Relaxed structures: F-43m GaSb(111)A on P6322 BaAl2O4(0001)

4 cells of GaSb(111)A on 3 of BaAl2O4(0001), with [01-1] along [1-100]; the film is strained by +3.9% and +3.9% in the plane and −1.6% along its normal. The learned potential PET-MAD placed the film on the substrate, for up to three pairs of terminations. DFT then relaxed up to 6 Å on each side of the interface, with the rest of the substrate held and the rest of the film rigid, and the same atoms of each slab alone.

The interface (30 Al, 15 Ba, 28 Ga, 60 O and 28 Sb atoms), relaxed in r2SCAN+rVV10:
161
Lattice="0 8.9779 0 -7.7751 -4.489 0 0 0 60.48" pbc="T T F"
Al -5.19 -2.994 7.19
Al -2.599 1.495 7.19
Al -0.007 5.984 7.19
O -6.856 -2.897 7.401
O -4.275 -1.601 7.421
O -7.033 0.004 7.408
O -1.85 0.004 7.408
O -4.264 1.592 7.401
O -6.867 2.888 7.421
O -1.684 2.888 7.421
O -4.442 4.493 7.408
O -1.673 6.081 7.401
Al -2.597 -1.498 7.841
Al -5.188 2.991 7.841
Al -0.005 2.991 7.841
O -7.771 -1.499 9.591
Ba -5.188 -0.001 9.575
Ba -0.004 -0.001 9.575
O -5.179 2.99 9.591
Ba -2.596 4.488 9.575
O -2.587 7.479 9.591
Al -2.592 -1.496 11.329
Al -5.183 2.993 11.329
Al 0 2.993 11.329
O -6.095 -1.579 11.807
O -3.361 0 11.807
O -6.095 1.579 11.807
O -0.911 1.579 11.807
O -3.503 2.91 11.807
O -5.952 4.489 11.807
O -0.769 4.489 11.807
O -3.503 6.068 11.807
O -0.911 7.399 11.807
Al -5.183 -2.993 12.284
Al -2.592 1.496 12.284
Al 0 5.985 12.284
O -5.183 -2.993 14.023
Ba -5.183 0 14.023
Ba 0 0 14.023
O -2.592 1.496 14.023
Ba -2.592 4.489 14.023
O 0 5.985 14.023
Al -5.183 -2.993 15.762
Al -2.592 1.496 15.762
Al 0 5.985 15.762
O -6.864 -2.91 16.24
O -4.272 -1.579 16.24
O -7.006 0 16.24
O -1.823 0 16.24
O -4.272 1.579 16.24
O -6.864 2.91 16.24
O -1.68 2.91 16.24
O -4.415 4.489 16.24
O -1.68 6.068 16.24
Al -2.592 -1.496 16.717
Al -5.183 2.993 16.717
Al 0 2.993 16.717
O -2.592 -1.496 18.457
Ba -5.183 0 18.457
Ba 0 0 18.457
O -5.183 2.993 18.457
O 0 2.993 18.457
Ba -2.592 4.489 18.457
Al -2.592 -1.496 20.196
Al -5.183 2.993 20.196
Al 0 2.993 20.196
O -6.095 -1.579 20.673
O -3.361 0 20.673
O -6.095 1.579 20.673
O -0.911 1.579 20.673
O -3.503 2.91 20.673
O -5.952 4.489 20.673
O -0.769 4.489 20.673
O -3.503 6.068 20.673
O -0.911 7.399 20.673
Al -5.183 -2.993 21.151
Al -2.592 1.496 21.151
Al 0 5.985 21.151
Ba 0 0.003 22.805
Ba -2.591 4.49 22.823
O -2.611 1.694 22.89
O -5.004 5.904 22.89
O -0.159 5.867 22.889
Ba -5.184 0.002 22.96
Al -2.564 1.538 24.631
Al -5.165 5.946 24.63
Al -0.044 5.991 24.629
O -6.9 -2.849 24.79
O -1.852 -0.054 24.792
O -6.795 2.915 24.784
O -4.279 -1.618 25.167
O -7.037 0.031 25.172
O -4.232 1.594 25.168
O -1.635 6.162 25.347
O -1.625 2.833 25.351
O -4.517 4.485 25.354
Al -7.67 -1.531 25.649
Al -2.61 -1.382 25.646
Al -5.27 2.921 25.645
Ba -7.773 -4.488 26.83
Ba -5.179 -0.001 27.228
O -7.228 -1.879 27.319
O -2.529 -0.835 27.319
O -5.797 2.711 27.313
Ba -2.594 4.506 27.33
Ga -6.017 2.469 29.245
Ga -6.927 -1.97 29.255
Ga -2.612 -0.511 29.256
Sb -3.441 2.113 29.802
Sb -0.104 4.943 29.815
Sb -4.258 6.427 29.809
Sb -7.763 4.464 30.092
Ga -4.027 -2.292 32.458
Ga -7.751 0.125 32.461
Ga -3.783 2.146 32.45
Ga -7.771 4.471 32.739
Sb -5.189 -0.006 33.332
Sb -1.234 2.306 33.35
Sb -5.146 4.385 33.352
Sb -1.402 6.73 33.351
Ga -5.196 -0.029 36.002
Ga -1.308 2.215 36.002
Ga -5.196 4.459 36.002
Ga -1.308 6.704 36.002
Sb -6.492 -2.275 36.82
Sb -2.604 -0.03 36.82
Sb -6.492 2.215 36.82
Sb -2.604 4.459 36.82
Ga -6.492 -2.274 39.473
Ga -2.604 -0.029 39.473
Ga -6.492 2.215 39.473
Ga -2.604 4.459 39.473
Sb -3.9 2.215 40.292
Sb -0.013 4.459 40.292
Sb -3.9 6.703 40.292
Sb -0.013 8.948 40.292
Ga -3.9 2.215 42.944
Ga -0.013 4.459 42.944
Ga -3.9 6.704 42.944
Ga -0.013 8.948 42.944
Sb -5.196 -0.03 43.763
Sb -1.308 2.215 43.763
Sb -5.196 4.459 43.763
Sb -1.308 6.703 43.763
Ga -5.196 -0.029 46.416
Ga -1.308 2.215 46.416
Ga -5.196 4.459 46.416
Ga -1.308 6.704 46.416
Sb -6.491 -2.275 47.227
Sb -2.602 -0.033 47.223
Sb -6.494 2.214 47.222
Sb -2.602 4.461 47.221
Ga -6.495 -2.285 49.926
Ga -2.556 -0.121 49.915
Ga -6.59 2.208 49.913
Ga -2.555 4.534 49.912
Sb -3.9 2.209 50.557
Sb -0.009 4.444 50.795
Sb -3.909 6.692 50.791
Sb -0.009 8.946 50.799
Ga -3.969 2.219 53.307

The strained slab of F-43m GaSb(111)A alone (28 Ga and 28 Sb atoms), relaxed in r2SCAN+rVV10:
56
Lattice="0 8.9779 0 -7.7751 -4.489 0 0 0 38.4" pbc="T T F"
Ga -6.386 -2.083 7.434
Ga -2.794 0.014 7.437
Ga -6.366 2.078 7.437
Sb -3.738 2.504 7.445
Sb -0.246 4.477 7.453
Sb -3.775 6.513 7.452
Sb -0.007 8.966 7.523
Ga -3.883 -2.237 10.143
Ga -7.767 0.006 10.144
Ga -3.878 2.255 10.137
Ga -7.769 -4.484 10.222
Sb -5.176 0.007 11.003
Sb -1.293 2.256 11.015
Sb -5.169 4.494 11.015
Sb -1.296 6.728 11.013
Ga -5.176 0.001 13.663
Ga -1.288 2.245 13.663
Ga -5.176 4.49 13.663
Ga -1.288 6.734 13.663
Sb -6.472 -2.244 14.482
Sb -2.584 0 14.482
Sb -6.472 2.245 14.482
Sb -2.584 4.489 14.482
Ga -6.472 -2.244 17.135
Ga -2.584 0.001 17.135
Ga -6.472 2.245 17.135
Ga -2.584 4.49 17.135
Sb -7.768 0 17.953
Sb -3.88 2.245 17.953
Sb -7.768 4.489 17.953
Sb -3.88 6.734 17.953
Ga -7.768 0.001 20.606
Ga -3.88 2.245 20.606
Ga -7.768 4.49 20.606
Ga -3.88 6.734 20.606
Sb -5.176 0 21.424
Sb -1.288 2.245 21.424
Sb -5.176 4.489 21.424
Sb -1.288 6.734 21.424
Ga -5.176 0.001 24.077
Ga -1.288 2.245 24.077
Ga -5.176 4.49 24.077
Ga -1.288 6.734 24.077
Sb -6.471 -2.245 24.889
Sb -2.582 -0.003 24.884
Sb -6.474 2.244 24.883
Sb -2.582 4.491 24.882
Ga -6.475 -2.255 27.588
Ga -2.536 -0.091 27.576
Ga -6.57 2.238 27.575
Ga -2.535 4.565 27.574
Sb -3.88 2.239 28.219
Sb -7.764 -0.015 28.456
Sb -7.764 4.487 28.46
Sb -3.889 6.723 28.453
Ga -3.949 2.249 30.969

The interface (30 Al, 15 Ba, 28 Ga, 60 O and 28 Sb atoms), relaxed in r2SCAN+rVV10:
161
Lattice="0 8.9779 0 -7.7751 -4.489 0 0 0 60.48" pbc="T T F"
O -7.767 1.495 6.999
O -2.584 1.495 6.999
O -5.176 5.984 6.999
Ba -5.188 -0.001 7.258
Ba -0.005 -0.001 7.258
Ba -2.596 4.488 7.258
Al -5.183 -2.992 8.728
Al -2.592 1.497 8.728
Al 0 5.986 8.728
O -6.861 -2.911 9.305
O -4.279 -1.579 9.31
O -7.008 0.008 9.314
O -1.825 0.008 9.314
O -4.269 1.578 9.305
O -6.871 2.909 9.31
O -1.687 2.909 9.31
O -4.417 4.497 9.314
O -1.677 6.066 9.305
Al -2.593 -1.496 9.788
Al -5.184 2.993 9.788
Al -0.001 2.993 9.788
Ba -5.184 0.001 11.528
Ba -0.001 0.001 11.528
O -5.183 2.989 11.529
O 0 2.989 11.529
Ba -2.592 4.49 11.528
O -2.591 7.478 11.529
Al -2.592 -1.496 13.269
Al -5.183 2.993 13.269
Al 0 2.993 13.269
O -6.095 -1.579 13.747
O -3.361 0 13.747
O -6.095 1.579 13.747
O -0.911 1.579 13.747
O -3.503 2.91 13.747
O -5.952 4.489 13.747
O -0.769 4.489 13.747
O -3.503 6.068 13.747
O -0.911 7.399 13.747
Al -5.183 -2.993 14.224
Al -2.592 1.496 14.224
Al 0 5.985 14.224
O -5.183 -2.993 15.963
Ba -5.183 0 15.963
Ba 0 0 15.963
O -2.592 1.496 15.963
Ba -2.592 4.489 15.963
O 0 5.985 15.963
Al -5.183 -2.993 17.703
Al -2.592 1.496 17.703
Al 0 5.985 17.703
O -6.864 -2.91 18.18
O -4.272 -1.579 18.18
O -7.006 0 18.18
O -1.823 0 18.18
O -4.272 1.579 18.18
O -6.864 2.91 18.18
O -1.68 2.91 18.18
O -4.415 4.489 18.18
O -1.68 6.068 18.18
Al -2.592 -1.496 18.657
Al -5.183 2.993 18.657
Al 0 2.993 18.657
O -2.592 -1.496 20.397
Ba -5.183 0 20.397
Ba 0 0 20.397
O -5.183 2.993 20.397
O 0 2.993 20.397
Ba -2.592 4.489 20.397
Al -2.592 -1.496 22.136
Al -5.183 2.993 22.136
Al 0 2.993 22.136
O -6.095 -1.579 22.613
O -3.361 0 22.613
O -6.095 1.579 22.613
O -0.911 1.579 22.613
O -3.503 2.91 22.613
O -5.952 4.489 22.613
O -0.769 4.489 22.613
O -3.503 6.068 22.613
O -0.911 7.399 22.613
Al -7.774 1.517 23.115
Al -2.584 1.482 23.122
Al -5.184 5.98 23.079
Ba -7.748 -4.438 24.698
Ba -5.266 0.011 24.774
O -5.265 5.821 24.804
O -2.397 1.276 24.867
O -7.656 1.808 24.853
Ba -2.727 4.524 24.952
Al -5.357 -2.961 26.541
O -4.407 1.814 26.547
Al -2.695 1.522 26.569
Al -0.046 6.032 26.567
O -4.367 -1.546 26.724
O -7.225 -0.063 26.699
O -7.045 -2.859 26.923
O -1.728 6.282 26.945
O -1.826 2.923 27.098
O -4.583 4.585 27.14
Al -0.137 3.029 27.4
Al -2.85 -1.525 27.474
Al -5.139 3.019 27.497
O -2.28 0.126 27.588
O -6.872 2.699 27.552
Ga -7.146 2.559 29.518
Ga -2.449 0.316 29.594
Ga -2.737 4.847 29.787
Sb -4.179 -1.886 29.998
Sb -4.082 2.477 30.043
Sb -0.115 4.518 29.981
Sb -7.655 -3.9 30.115
Ga -3.859 -2.015 32.677
Ga -0.083 0.227 32.704
Ga -0.089 4.624 32.678
Ga -4.058 2.482 32.759
Sb -5.265 0.171 33.516
Sb -1.432 2.431 33.538
Sb -5.27 4.764 33.54
Sb -1.304 6.922 33.526
Ga -5.269 0.198 36.185
Ga -1.382 2.443 36.185
Ga -5.269 4.687 36.185
Ga -1.382 6.932 36.185
Sb -6.565 -2.047 37.004
Sb -2.678 0.198 37.004
Sb -6.565 2.442 37.004
Sb -2.678 4.687 37.004
Ga -6.565 -2.046 39.656
Ga -2.678 0.198 39.656
Ga -6.565 2.443 39.656
Ga -2.678 4.687 39.656
Sb -3.973 -2.047 40.475
Sb -0.086 0.198 40.475
Sb -3.973 2.442 40.475
Sb -0.086 4.687 40.475
Ga -3.973 -2.046 43.128
Ga -0.086 0.198 43.128
Ga -3.973 2.443 43.128
Ga -0.086 4.687 43.128
Sb -5.269 0.198 43.946
Sb -1.382 2.442 43.946
Sb -5.269 4.687 43.946
Sb -1.382 6.931 43.946
Ga -5.269 0.198 46.599
Ga -1.382 2.443 46.599
Ga -5.269 4.687 46.599
Ga -1.382 6.932 46.599
Sb -6.563 -2.045 47.404
Sb -2.679 0.197 47.405
Sb -6.563 2.439 47.406
Sb -2.677 4.686 47.411
Ga -6.515 -1.971 50.095
Ga -2.776 0.191 50.096
Ga -6.517 2.351 50.098
Ga -2.681 4.676 50.11
Sb -0.085 0.192 50.741
Sb -3.969 -2.062 50.978
Sb -3.97 2.44 50.982
Sb -0.095 4.676 50.975
Ga -0.154 0.202 53.49

The interface (30 Al, 15 Ba, 28 Ga, 60 O and 28 Sb atoms), relaxed in r2SCAN+rVV10:
161
Lattice="0 8.9779 0 -7.7751 -4.489 0 0 0 60.48" pbc="T T F"
O -7.767 1.495 7.7
O -2.584 1.495 7.7
O -5.176 5.984 7.7
Ba -5.188 -0.001 7.959
Ba -0.005 -0.001 7.959
Ba -2.596 4.488 7.959
Al -5.183 -2.992 9.429
Al -2.592 1.497 9.429
Al 0 5.986 9.429
O -6.861 -2.911 10.005
O -4.279 -1.579 10.011
O -7.008 0.008 10.014
O -1.825 0.008 10.014
O -4.269 1.578 10.005
O -6.871 2.909 10.011
O -1.687 2.909 10.011
O -4.417 4.497 10.014
O -1.677 6.066 10.005
Al -2.593 -1.496 10.489
Al -5.184 2.993 10.489
Al -0.001 2.993 10.489
Ba -5.184 0.001 12.229
Ba -0.001 0.001 12.229
O -5.183 2.989 12.229
O 0 2.989 12.229
Ba -2.592 4.49 12.229
O -2.591 7.478 12.229
Al -2.592 -1.496 13.97
Al -5.183 2.993 13.97
Al 0 2.993 13.97
O -6.095 -1.579 14.447
O -3.361 0 14.447
O -6.095 1.579 14.447
O -0.911 1.579 14.447
O -3.503 2.91 14.447
O -5.952 4.489 14.447
O -0.769 4.489 14.447
O -3.503 6.068 14.447
O -0.911 7.399 14.447
Al -5.183 -2.993 14.925
Al -2.592 1.496 14.925
Al 0 5.985 14.925
O -5.183 -2.993 16.664
Ba -5.183 0 16.664
Ba 0 0 16.664
O -2.592 1.496 16.664
Ba -2.592 4.489 16.664
O 0 5.985 16.664
Al -5.183 -2.993 18.403
Al -2.592 1.496 18.403
Al 0 5.985 18.403
O -6.864 -2.91 18.881
O -4.272 -1.579 18.881
O -7.006 0 18.881
O -1.823 0 18.881
O -4.272 1.579 18.881
O -6.864 2.91 18.881
O -1.68 2.91 18.881
O -4.415 4.489 18.881
O -1.68 6.068 18.881
Al -2.592 -1.496 19.358
Al -5.183 2.993 19.358
Al 0 2.993 19.358
O -2.592 -1.496 21.097
Ba -5.183 0 21.097
Ba 0 0 21.097
O -5.183 2.993 21.097
O 0 2.993 21.097
Ba -2.592 4.489 21.097
Al -2.592 -1.496 22.837
Al -5.183 2.993 22.837
Al 0 2.993 22.837
O -6.095 -1.579 23.314
O -3.361 0 23.314
O -6.095 1.579 23.314
O -0.911 1.579 23.314
O -3.503 2.91 23.314
O -5.952 4.489 23.314
O -0.769 4.489 23.314
O -3.503 6.068 23.314
O -0.911 7.399 23.314
Al -5.194 -2.998 23.847
Al -2.597 1.509 23.83
Al -0.014 5.978 23.796
Ba -4.952 -0.102 25.4
Ba -7.648 4.423 25.389
Ba -2.519 4.472 25.513
O -0.333 6.003 25.514
O -5.378 -3.008 25.631
O -2.811 1.551 25.593
O -6.078 2.642 26.836
Al -7.358 1.488 27.07
O -0.888 2.675 27.112
O -3.572 -1.833 27.222
Al -2.162 1.499 27.231
Al -4.85 5.985 27.34
O -1.43 -0.055 27.444
O -6.53 -0.008 27.353
O -4.236 4.447 27.801
Al -7.311 -1.348 28.051
Al -4.946 2.9 28.11
O -0.998 6.139 28.168
Al -2.172 7.535 28.161
O -3.396 2.009 28.449
O -6.145 -2.571 28.54
Sb -0.978 4.637 29.726
Ga -2.878 2.97 30.109
Ga -6.06 2.09 30.346
Ga -6.083 -2.651 30.524
Ga -2.464 -0.719 30.501
Sb -0.969 1.466 31.327
Sb -4.949 -0.309 31.4
Sb -4.791 4.136 31.516
Sb -0.654 6.619 31.647
Ga -4.84 -0.507 34.042
Ga -0.946 1.737 34.023
Ga -4.792 3.981 34.155
Ga -0.923 6.169 34.22
Sb -7.406 -0.516 34.922
Sb -3.519 1.729 34.922
Sb -7.406 3.973 34.922
Sb -3.519 6.218 34.922
Ga -7.406 -0.515 37.575
Ga -3.518 1.729 37.575
Ga -7.406 3.974 37.575
Ga -3.518 6.218 37.575
Sb -6.11 -2.76 38.393
Sb -2.223 -0.516 38.393
Sb -6.11 1.729 38.393
Sb -2.223 3.973 38.393
Ga -6.11 -2.76 41.046
Ga -2.222 -0.515 41.046
Ga -6.11 1.729 41.046
Ga -2.222 3.974 41.046
Sb -4.814 -0.516 41.865
Sb -0.927 1.729 41.865
Sb -4.814 3.973 41.865
Sb -0.927 6.218 41.865
Ga -4.814 -0.515 44.517
Ga -0.927 1.729 44.517
Ga -4.814 3.974 44.517
Ga -0.927 6.218 44.517
Sb -7.406 -0.516 45.336
Sb -3.519 1.729 45.336
Sb -7.406 3.973 45.336
Sb -3.519 6.218 45.336
Ga -7.411 -0.517 47.991
Ga -3.517 1.712 48.002
Ga -7.429 3.975 48.002
Ga -3.517 6.231 48.003
Sb -6.112 -2.774 48.826
Sb -2.229 -0.518 48.803
Sb -6.111 1.741 48.824
Sb -2.243 3.97 48.82
Ga -6.45 -2.194 51.4
Ga -6.446 1.154 51.397
Ga -1.565 3.964 51.394
Ga -2.239 -0.515 51.456
Sb -4.783 -0.521 52.581
Sb -0.959 1.686 52.575
Sb -0.958 6.251 52.562

The strained slab of F-43m GaSb(111)A alone (28 Ga and 28 Sb atoms), relaxed in r2SCAN+rVV10:
56
Lattice="0 8.9779 0 -7.7751 -4.489 0 0 0 38.4" pbc="T T F"
Sb -1.145 6.111 7.086
Ga -2.233 -1.016 8.971
Ga -6.774 1.605 8.971
Ga -2.199 4.286 8.981
Ga -6.331 -2.87 9.602
Sb -4.992 -0.552 9.723
Sb -1.218 1.633 9.722
Sb -4.987 3.809 9.724
Sb -1.132 6.135 10.589
Ga -4.998 -0.561 12.492
Ga -1.166 1.648 12.489
Ga -5.001 3.861 12.489
Ga -1.129 6.139 13.094
Sb -7.606 -0.59 13.456
Sb -3.719 1.655 13.456
Sb -7.606 3.899 13.456
Sb -3.719 6.144 13.456
Ga -7.606 -0.59 16.109
Ga -3.718 1.655 16.109
Ga -7.606 3.899 16.109
Ga -3.718 6.144 16.109
Sb -6.31 -2.834 16.927
Sb -2.423 -0.59 16.927
Sb -6.31 1.655 16.927
Sb -2.423 3.899 16.927
Ga -6.31 -2.834 19.58
Ga -2.422 -0.59 19.58
Ga -6.31 1.655 19.58
Ga -2.422 3.899 19.58
Sb -5.014 -0.59 20.399
Sb -1.127 1.655 20.399
Sb -5.014 3.899 20.399
Sb -1.127 6.144 20.399
Ga -5.014 -0.59 23.051
Ga -1.126 1.655 23.051
Ga -5.014 3.899 23.051
Ga -1.126 6.144 23.051
Sb -7.606 -0.59 23.87
Sb -3.719 1.655 23.87
Sb -7.606 3.899 23.87
Sb -3.719 6.144 23.87
Ga -7.611 -0.591 26.525
Ga -3.717 1.638 26.536
Ga -7.628 3.9 26.536
Ga -3.717 6.157 26.537
Sb -2.429 -0.592 27.336
Sb -6.311 -2.848 27.36
Sb -6.311 1.666 27.358
Sb -2.442 3.896 27.354
Ga -6.65 -2.268 29.934
Ga -6.646 1.08 29.93
Ga -1.765 3.89 29.928
Ga -2.438 -0.59 29.99
Sb -4.983 -0.595 31.115
Sb -1.158 1.612 31.108
Sb -1.158 6.177 31.096
